Relaxed crystal structures

AgSnTe2 (P4/mmm), relaxed in r2SCAN+rVV10:
{"group": "P4/mmm", "cell": {"a": 4.282, "c": 6.008}, "sites": [["Ag", "1a", 0, 0, 0], ["Sn", "1d", 0.5, 0.5, 0.5], ["Te", "1b", 0, 0, 0.5], ["Te", "1c", 0.5, 0.5, 0]]}

HgCdTe2 (R3m), relaxed in r2SCAN+rVV10:
{"group": "R3m", "cell": {"a": 4.615, "c": 22.558}, "sites": [["Hg", "3a", 0, 0, 0], ["Cd", "3a", 0, 0, 0.4997], ["Te", "3a", 0, 0, 0.1255], ["Te", "3a", 0, 0, 0.6249]]}

AuTe2I (Pmma), relaxed in r2SCAN+rVV10:
{"group": "Pmma", "cell": {"a": 12.763, "b": 4.075, "c": 4.764}, "sites": [["Au", "2a", 0, 0, 0], ["Te", "4j", 0.0811, 0.5, 0.3036], ["I", "2e", 0.25, 0, 0.7709]]}
